Relaxed structures from a DFT study of a regular Si-Si bond near the interface of SiO2 on Si0.75Ge0.25(001) strained to Si

They can include metastable forms and reference structures, such as a clean host or a free molecule. Learned potentials proposed many of the starting structures, and made any amorphous part.

A reaction's end (Ge20H8O70Si113), relaxed in r2SCAN:
211
Lattice="10.8886 0 0 0 10.8886 0 0.5327 0.1803 30.2467" pbc="T T T"
O 2.837 8.21 0.144
O 8.348 2.721 0.242
Si 4.427 4.125 0.627
Si 1.679 7.114 0.587
Si 3.96 9.33 0.622
Si 1.302 1.296 0.701
Si 9.168 9.112 0.749
Si 7.273 1.573 0.753
Si 9.458 3.793 0.838
Si 7.475 7.391 0.759
Si 2.836 5.429 1.837
Si 5.604 8.22 1.94
Si 2.853 0.057 1.958
Si 5.708 2.783 2.044
Si 8.343 5.539 1.968
Si 0.123 8.215 1.964
Si 8.316 10.864 2.09
Si 0.069 2.624 2.172
Si 4.238 1.422 3.318
Si 1.523 4.09 3.312
Si 4.225 6.792 3.253
Si 1.499 9.573 3.333
Si 7.021 4.166 3.393
Si 9.724 6.823 3.375
Si 6.876 9.57 3.405
Si 9.635 1.297 3.514
Si 2.897 8.194 4.649
Si 2.901 2.782 4.703
Ge 5.557 5.467 4.736
Si 8.324 8.21 4.708
Ge 5.533 0.045 4.785
Si 8.336 2.777 4.777
Ge 0.166 5.432 4.759
Ge 0.155 10.844 4.827
Ge 1.544 1.419 6.143
Si 4.214 4.104 6.149
Ge 1.56 6.861 6.127
Ge 6.968 6.861 6.138
Si 4.18 9.523 6.138
Ge 6.955 1.434 6.174
Si 9.685 4.084 6.179
Si 9.643 9.508 6.18
Si 5.572 2.787 7.545
Si 2.897 5.476 7.535
Si 8.326 5.459 7.521
Si 0.143 8.189 7.527
Si 5.574 8.218 7.524
Si 2.868 10.9 7.527
Si 8.33 10.915 7.537
Si 0.153 2.75 7.553
Si 4.208 1.411 8.864
Si 9.665 1.402 8.92
Si 1.538 4.101 8.884
Si 6.97 4.113 8.901
Si 9.671 6.835 8.873
Si 4.232 6.858 8.909
Si 1.506 9.545 8.893
Si 6.962 9.558 8.88
Ge 11.027 5.45 10.247
Si 8.324 8.196 10.237
Ge 5.576 10.943 10.234
Si 2.905 2.774 10.265
Si 8.324 2.784 10.295
Ge 5.595 5.468 10.299
Si 2.884 8.231 10.278
Ge 11.019 10.889 10.303
Si 4.239 9.604 11.65
Ge 1.553 1.417 11.678
Ge 6.916 1.438 11.697
Si 4.236 4.097 11.702
Si 9.674 4.134 11.686
Ge 1.531 6.822 11.667
Ge 6.995 6.859 11.714
Si 9.624 9.508 11.67
Si 11.052 2.802 13.018
Si 10.989 8.148 13.023
Si 5.582 8.266 13.022
Si 8.253 10.874 13.005
Si 2.925 5.467 13.074
Si 8.353 5.47 13.128
Si 2.955 10.96 13.072
Si 5.566 2.81 13.16
Si 9.619 1.408 14.217
Si 1.555 9.496 14.226
Si 1.562 4.095 14.413
Si 4.269 6.918 14.394
Si 6.98 4.153 14.533
Si 9.682 6.843 14.521
Si 6.913 9.559 14.451
Si 4.211 1.461 14.564
H 9.798 9.707 15.045
Si 10.916 10.748 15.364
Si 8.367 2.654 15.738
Si 2.788 8.19 15.711
Ge 11.075 5.415 15.833
Si 3.014 2.997 15.95
Ge 5.723 5.724 15.865
Si 8.272 8.219 15.858
Ge 5.568 10.914 15.905
O 0.985 0.998 16.161
Si 10.047 3.64 17.026
Si 4.126 4.652 17.129
Si 1.726 6.64 17.145
Si 3.971 9.598 17.116
O 10.72 9.998 17.056
Si 7.254 1.149 17.17
Si 0.787 2.027 17.391
O 2.305 2.607 17.445
Ge 6.929 7.104 17.52
Si 9.148 9.534 17.487
O 2.946 5.674 17.694
H 3.058 10.531 17.841
H 11.175 10.506 17.766
O 8.313 10.903 17.764
O 6.677 2.002 18.435
O 4.925 4.024 18.408
H 9.624 3.981 18.392
O 0.916 7.33 18.402
Si 5.337 8.505 18.63
O 0.373 1.11 18.71
O 9.52 8.77 18.879
Si 6.22 3.389 19.129
O 7.484 4.405 19.19
O 9.593 6.197 19.328
Si 10.505 7.539 19.345
Si 7.969 5.943 19.422
O 5.938 9.793 19.48
O 4.721 7.491 19.776
Si 10.948 1.142 20.314
O 5.78 3.074 20.634
O 9.357 1.078 20.673
O 11.044 7.995 20.803
O 0.679 2.517 20.855
O 0.715 10.659 20.906
O 7.68 6.309 20.991
Si 5.649 10.347 20.98
O 4.657 0.728 21.057
O 3.225 2.883 21.312
Si 4.532 7.622 21.384
Si 4.694 2.28 21.514
O 1.566 4.912 21.612
O 7.063 10.821 21.578
O 3 7.229 21.722
Si 10.958 9.369 21.667
Si 8.614 0.212 21.845
Si 1.739 3.291 21.798
O 4.933 9.141 21.804
O 9.393 9.686 21.95
O 5.464 6.61 22.223
Si 6.97 6.076 22.432
Si 2.296 6.024 22.541
O 6.977 4.512 22.874
O 5.216 2.469 23.037
O 0.841 9.152 23.063
O 8.734 1.006 23.241
O 1.404 2.8 23.298
O 3.44 5.199 23.335
O 7.645 6.942 23.623
O 1.306 6.638 23.655
Si 6.2 3.469 23.853
H 1.85 3.206 24.048
Si 0.651 8.011 24.198
O 9.984 7.726 24.418
Si 8.114 1.206 24.716
O 7.213 2.552 24.712
O 5.327 4.349 24.893
Si 3.91 5.111 24.87
Si 8.566 7.2 24.929
O 7.231 10.781 25.12
O 2.74 4.214 25.55
O 4.052 6.58 25.52
O 1.304 8.503 25.574
O 9.356 1.433 25.725
O 8.736 5.798 25.737
O 7.971 8.35 25.912
O 5.456 8.833 25.926
H 2.766 10.534 25.977
Si 6.904 9.553 26.139
O 0.773 2.695 26.397
Si 4.558 7.662 26.621
Si 2.125 9.396 26.646
Si 10.169 2.233 26.865
Si 2.049 3.572 26.859
O 9.361 3.602 27.211
Si 8.986 5.184 27.216
O 3.268 8.403 27.267
O 3.138 2.621 27.572
O 5.311 4.159 27.643
O 6.945 10.195 27.632
O 5.42 6.835 27.726
O 1.656 4.788 27.836
O 1.114 9.964 27.777
O 10.206 6.029 27.901
O 5.395 1.457 27.962
O 10.356 1.186 28.093
O 7.624 5.37 28.058
Si 4.59 2.829 28.247
Si 6.038 5.456 28.317
Si 6.18 0.244 28.71
Si 0.597 5.552 28.784
Si 11.042 10.775 28.796
O 9.938 9.754 29.413
O 1.391 6.765 29.498
O 5.131 10.206 29.525
H 7.727 7.338 29.569
O 7.249 0.949 29.689
O 4.442 3.13 29.833
O 10.926 4.487 29.851
O 5.773 5.388 29.921
H 2.355 2.429 29.965
O 0.984 0.362 30.094

A reaction's end (Ge20H8O70Si113), relaxed in HSE06:
211
Lattice="10.8886 0 0 0 10.8886 0 0.5327 0.1803 30.2467" pbc="T T T"
O 2.829 8.188 0.175
O 8.331 2.709 0.273
Si 4.416 4.119 0.647
Si 1.672 7.093 0.612
Si 3.947 9.31 0.647
Si 1.294 1.267 0.719
Si 7.256 1.562 0.774
Si 7.471 7.375 0.784
Si 9.161 9.102 0.763
Si 9.449 3.773 0.856
Si 2.83 5.415 1.861
Si 2.83 0.026 1.983
Si 8.332 5.519 1.986
Si 0.108 8.195 1.977
Si 5.594 8.198 1.954
Si 5.688 2.765 2.059
Si 8.3 10.847 2.102
Si 0.059 2.597 2.183
Si 4.219 1.4 3.327
Si 1.514 4.064 3.319
Si 4.215 6.775 3.269
Si 7.006 4.145 3.403
Si 9.71 6.803 3.383
Si 1.479 9.544 3.353
Si 6.863 9.547 3.412
Si 9.621 1.274 3.524
Si 2.885 2.757 4.711
Ge 5.542 5.443 4.748
Si 2.881 8.168 4.658
Si 8.307 8.186 4.71
Si 8.32 2.753 4.779
Ge 0.152 5.405 4.759
Ge 0.131 10.816 4.843
Ge 5.516 10.909 4.787
Ge 1.527 1.394 6.149
Ge 1.545 6.83 6.129
Ge 6.953 6.839 6.144
Si 4.163 9.498 6.138
Ge 6.938 1.408 6.173
Si 4.197 4.075 6.157
Si 9.671 4.056 6.176
Si 9.615 9.474 6.191
Si 5.555 2.755 7.544
Si 2.877 5.444 7.538
Si 8.313 5.427 7.514
Si 5.551 8.194 7.523
Si 11.011 8.151 7.525
Si 2.854 10.871 7.525
Si 8.3 10.884 7.541
Si 0.132 2.725 7.553
Si 4.191 1.38 8.861
Si 9.643 1.371 8.907
Si 1.519 4.069 8.887
Si 6.957 4.081 8.888
Si 4.21 6.831 8.901
Si 9.657 6.79 8.871
Si 1.486 9.512 8.874
Si 6.923 9.535 8.887
Si 8.302 8.162 10.205
Si 2.889 2.739 10.257
Si 8.304 2.746 10.28
Ge 5.579 5.437 10.275
Ge 11.009 5.406 10.262
Si 2.854 8.2 10.263
Ge 5.53 10.91 10.26
Ge 11.006 10.861 10.277
Si 9.608 9.473 11.622
Ge 1.54 1.372 11.665
Ge 6.893 1.419 11.694
Si 4.222 4.069 11.677
Si 9.656 4.066 11.689
Ge 1.517 6.796 11.667
Ge 6.979 6.833 11.68
Si 4.165 9.568 11.669
Si 11.042 2.723 13.025
Si 10.942 8.115 12.997
Si 5.551 8.233 12.976
Si 8.239 10.82 12.955
Si 5.533 2.787 13.148
Si 2.918 5.431 13.052
Si 8.335 5.433 13.078
Si 2.863 10.907 13.121
Si 9.613 1.292 14.22
Si 1.427 9.441 14.308
Si 1.557 4.056 14.385
Si 4.266 6.885 14.358
Si 6.894 9.522 14.382
Si 4.186 1.419 14.547
Si 6.971 4.144 14.483
Si 9.643 6.807 14.473
Si 10.888 10.758 15.565
Si 8.374 2.655 15.658
Si 2.817 8.167 15.689
Ge 11.092 5.421 15.781
Ge 5.766 5.748 15.834
Si 8.249 8.205 15.776
Ge 5.604 10.902 15.85
Si 3.013 2.972 15.93
O 1.029 0.886 16.327
Si 10.057 3.638 16.94
Si 9.391 9.755 17.042
Si 7.297 1.17 17.105
Si 4.192 4.606 17.065
Si 1.806 6.584 17.1
Si 3.983 9.634 17.061
Si 0.783 2.034 17.438
O 2.293 2.637 17.422
Ge 6.911 7.204 17.498
O 3.014 5.614 17.629
H 3.066 10.664 17.595
O 8.367 10.916 17.608
O 4.995 3.983 18.335
H 9.597 4.024 18.285
O 6.791 2.031 18.394
O 1.082 7.21 18.425
O 9.972 8.959 18.355
Si 5.317 8.602 18.639
O 11.182 1.287 18.79
Si 6.294 3.403 19.087
Si 10.596 7.681 19.127
O 7.512 4.48 19.153
O 9.565 6.429 19.186
Si 7.981 6.032 19.378
O 5.918 9.89 19.477
O 4.86 7.515 19.791
O 2.883 9.45 19.879
H 2.31 8.684 19.963
H 2.37 10.19 20.219
Si 10.872 1.318 20.366
O 5.81 3.068 20.575
O 11.027 8.203 20.604
O 9.291 1.259 20.734
O 0.637 2.664 20.928
O 7.752 6.319 20.973
Si 5.607 10.429 20.975
O 0.637 10.837 20.977
O 4.571 0.777 21.062
O 3.23 2.987 21.247
Si 4.621 7.685 21.39
Si 4.682 2.343 21.465
Si 10.849 9.481 21.582
O 6.988 11.011 21.562
O 1.594 5.01 21.651
O 3.09 7.271 21.723
Si 8.545 0.31 21.827
Si 1.768 3.391 21.812
O 5.041 9.185 21.846
O 9.269 9.749 21.778
O 5.546 6.667 22.234
Si 7.042 6.106 22.418
Si 2.352 6.108 22.564
O 7.002 4.547 22.874
O 5.193 2.551 22.987
O 0.688 9.199 22.98
O 8.742 0.944 23.29
O 1.508 2.865 23.312
O 3.464 5.263 23.372
O 1.36 6.766 23.645
O 7.766 6.95 23.597
Si 6.2 3.501 23.825
H 1.964 3.265 24.056
Si 0.662 8.117 24.175
O 10.045 7.761 24.555
Si 8.088 1.205 24.735
O 7.193 2.547 24.664
O 5.339 4.357 24.896
Si 3.924 5.119 24.901
Si 8.599 7.221 24.955
O 7.191 10.802 25.165
O 1.404 8.726 25.451
O 2.749 4.209 25.56
O 4.056 6.568 25.579
O 9.317 1.457 25.75
O 8.739 5.822 25.769
O 7.942 8.365 25.903
O 5.433 8.833 25.972
Si 6.878 9.559 26.164
H 2.873 10.651 26.158
O 0.759 2.694 26.406
Si 4.537 7.664 26.667
Si 2.159 9.475 26.665
Si 10.153 2.242 26.878
Si 2.033 3.573 26.861
O 9.359 3.616 27.229
Si 8.974 5.194 27.241
O 3.231 8.401 27.277
O 3.119 2.634 27.592
O 5.297 4.159 27.667
O 6.917 10.192 27.661
O 1.62 4.788 27.828
O 5.389 6.84 27.781
O 1.077 9.959 27.769
O 5.365 1.456 27.998
O 10.182 6.031 27.951
O 10.34 1.185 28.098
O 7.601 5.375 28.065
Si 4.57 2.834 28.268
Si 6.021 5.455 28.343
Si 6.155 0.242 28.737
Si 0.582 5.536 28.807
Si 11.023 10.773 28.799
O 9.928 9.754 29.432
O 1.391 6.73 29.53
H 7.726 7.316 29.597
O 5.113 10.204 29.56
O 7.224 0.946 29.713
O 4.415 3.141 29.85
O 10.92 4.466 29.873
O 5.772 5.372 29.947
H 2.381 2.4 30.005
O 0.976 0.358 30.087

A reaction's end (Ge20H8O70Si113), relaxed in HSE06:
211
Lattice="10.8886 0 0 0 10.8886 0 0.5327 0.1803 30.2467" pbc="T T T"
O 2.848 8.202 0.173
O 8.349 2.722 0.272
Si 4.439 4.134 0.636
Si 1.692 7.106 0.609
Si 3.969 9.323 0.646
Si 1.31 1.285 0.715
Si 7.276 1.571 0.77
Si 7.49 7.388 0.789
Si 9.182 9.114 0.768
Si 9.462 3.788 0.863
Si 2.853 5.43 1.857
Si 2.851 0.044 1.977
Si 8.35 5.535 1.995
Si 0.132 8.208 1.98
Si 5.614 8.215 1.959
Si 5.709 2.78 2.054
Si 8.321 10.862 2.104
Si 0.078 2.615 2.184
Si 4.239 1.418 3.326
Si 1.534 4.083 3.32
Si 4.234 6.792 3.271
Si 7.023 4.16 3.406
Si 9.731 6.821 3.389
Si 1.504 9.562 3.351
Si 6.884 9.566 3.417
Si 9.64 1.295 3.526
Si 2.907 2.778 4.712
Ge 5.563 5.463 4.749
Si 2.905 8.19 4.662
Si 8.331 8.208 4.716
Ge 5.537 0.043 4.791
Si 8.341 2.775 4.785
Ge 0.175 5.426 4.766
Ge 0.158 10.839 4.837
Ge 1.567 6.856 6.136
Ge 6.974 6.859 6.146
Si 4.186 9.521 6.146
Ge 1.548 1.416 6.151
Ge 6.959 1.431 6.18
Si 4.218 4.099 6.159
Si 9.69 4.081 6.185
Si 9.646 9.503 6.189
Si 5.576 2.785 7.549
Si 2.903 5.471 7.542
Si 8.334 5.456 7.525
Si 0.147 8.185 7.531
Si 5.579 8.217 7.53
Si 2.874 10.896 7.532
Si 8.335 10.912 7.542
Si 0.156 2.749 7.558
Si 4.211 1.41 8.864
Si 9.667 1.401 8.92
Si 1.542 4.098 8.887
Si 6.976 4.11 8.901
Si 9.675 6.833 8.874
Si 4.235 6.858 8.911
Si 1.51 9.541 8.892
Si 6.967 9.556 8.882
Ge 11.032 5.451 10.247
Si 8.329 8.194 10.235
Ge 5.58 10.942 10.233
Si 2.909 2.772 10.262
Si 8.327 2.781 10.294
Ge 5.6 5.466 10.295
Si 2.887 8.229 10.277
Ge 11.022 10.887 10.298
Si 4.239 9.602 11.645
Ge 1.556 1.413 11.672
Ge 6.919 1.437 11.698
Si 4.239 4.096 11.696
Si 9.675 4.133 11.68
Ge 1.533 6.825 11.67
Ge 6.998 6.858 11.709
Si 9.628 9.507 11.664
Si 11.053 2.8 13.006
Si 10.991 8.158 13.023
Si 5.582 8.266 13.012
Si 8.258 10.867 13
Si 2.931 5.465 13.066
Si 8.356 5.468 13.119
Si 2.958 10.958 13.066
Si 5.567 2.812 13.154
Si 9.623 1.405 14.203
Si 1.561 9.501 14.228
Si 1.564 4.091 14.395
Si 4.272 6.917 14.383
Si 6.912 9.557 14.439
Si 6.982 4.154 14.52
Si 9.679 6.848 14.505
Si 4.21 1.462 14.553
H 9.806 9.698 15.015
Si 10.914 10.752 15.356
Si 8.368 2.652 15.716
Si 2.796 8.186 15.701
Ge 11.077 5.417 15.803
Si 8.262 8.212 15.842
Si 3.007 2.995 15.936
Ge 5.727 5.727 15.855
Ge 5.565 10.912 15.887
O 0.977 1.01 16.149
Si 10.043 3.65 16.996
O 10.702 10.027 17.043
Si 7.251 1.153 17.148
Si 4.122 4.65 17.11
Si 1.726 6.635 17.123
Si 3.976 9.595 17.107
Si 0.781 2.041 17.374
O 2.299 2.612 17.428
Ge 6.927 7.104 17.519
Si 9.137 9.539 17.459
O 2.943 5.67 17.671
O 8.296 10.899 17.742
H 3.06 10.528 17.824
H 11.135 10.552 17.752
O 6.678 2.016 18.403
O 4.928 4.027 18.386
H 9.61 4.009 18.353
O 0.904 7.32 18.371
Si 5.337 8.51 18.631
O 0.354 1.135 18.695
O 9.51 8.757 18.837
Si 6.218 3.392 19.11
O 7.481 4.407 19.185
O 9.593 6.199 19.33
Si 10.501 7.542 19.317
Si 7.972 5.94 19.424
O 5.928 9.8 19.477
O 4.731 7.499 19.782
Si 10.944 1.165 20.302
O 5.771 3.066 20.609
O 9.361 1.107 20.683
O 0.685 2.536 20.837
O 11.049 8.023 20.761
O 0.712 10.681 20.883
O 7.684 6.295 20.992
Si 5.649 10.354 20.975
O 4.652 0.729 21.055
O 3.225 2.889 21.306
Si 4.546 7.631 21.389
Si 4.691 2.282 21.5
O 1.574 4.919 21.624
Si 10.957 9.387 21.633
O 7.065 10.834 21.561
O 3.018 7.229 21.724
Si 8.614 0.221 21.836
Si 1.741 3.299 21.791
O 4.939 9.151 21.804
O 9.393 9.697 21.912
O 5.486 6.635 22.233
Si 6.984 6.08 22.438
Si 2.301 6.037 22.546
O 6.965 4.519 22.882
O 5.215 2.474 23.018
O 0.832 9.169 23.03
O 8.73 0.983 23.247
O 1.402 2.793 23.283
O 3.436 5.217 23.352
O 1.302 6.667 23.64
O 7.681 6.931 23.624
Si 6.191 3.466 23.846
H 1.828 3.202 24.04
Si 0.658 8.045 24.18
O 9.997 7.764 24.433
Si 8.111 1.205 24.716
O 7.206 2.544 24.693
O 5.31 4.325 24.894
Si 3.906 5.109 24.882
Si 8.586 7.214 24.934
O 7.231 10.788 25.143
O 4.07 6.57 25.535
O 1.333 8.556 25.534
O 2.729 4.224 25.561
O 9.352 1.453 25.719
O 8.775 5.822 25.75
O 7.968 8.358 25.909
O 5.459 8.829 25.947
H 2.795 10.564 26.022
Si 6.903 9.556 26.153
O 0.779 2.689 26.408
Si 4.559 7.657 26.634
Si 2.135 9.412 26.647
Si 10.17 2.235 26.864
Si 2.048 3.572 26.868
O 9.375 3.611 27.212
Si 9.001 5.193 27.225
O 3.262 8.397 27.26
O 3.148 2.634 27.578
O 6.935 10.198 27.646
O 5.332 4.153 27.657
O 5.412 6.829 27.743
O 1.105 9.956 27.772
O 1.645 4.776 27.852
O 10.212 6.027 27.933
O 5.387 1.457 27.996
O 7.629 5.383 28.048
O 10.349 1.173 28.08
Si 4.595 2.836 28.262
Si 6.048 5.455 28.325
Si 6.181 0.245 28.732
Si 0.602 5.543 28.81
Si 11.044 10.773 28.794
O 9.953 9.756 29.434
O 1.41 6.744 29.526
H 7.747 7.325 29.602
O 5.144 10.205 29.557
O 7.251 0.951 29.706
O 4.436 3.154 29.841
O 10.928 4.488 29.881
O 5.794 5.384 29.929
H 2.394 2.424 30.004
O 0.996 0.379 30.075
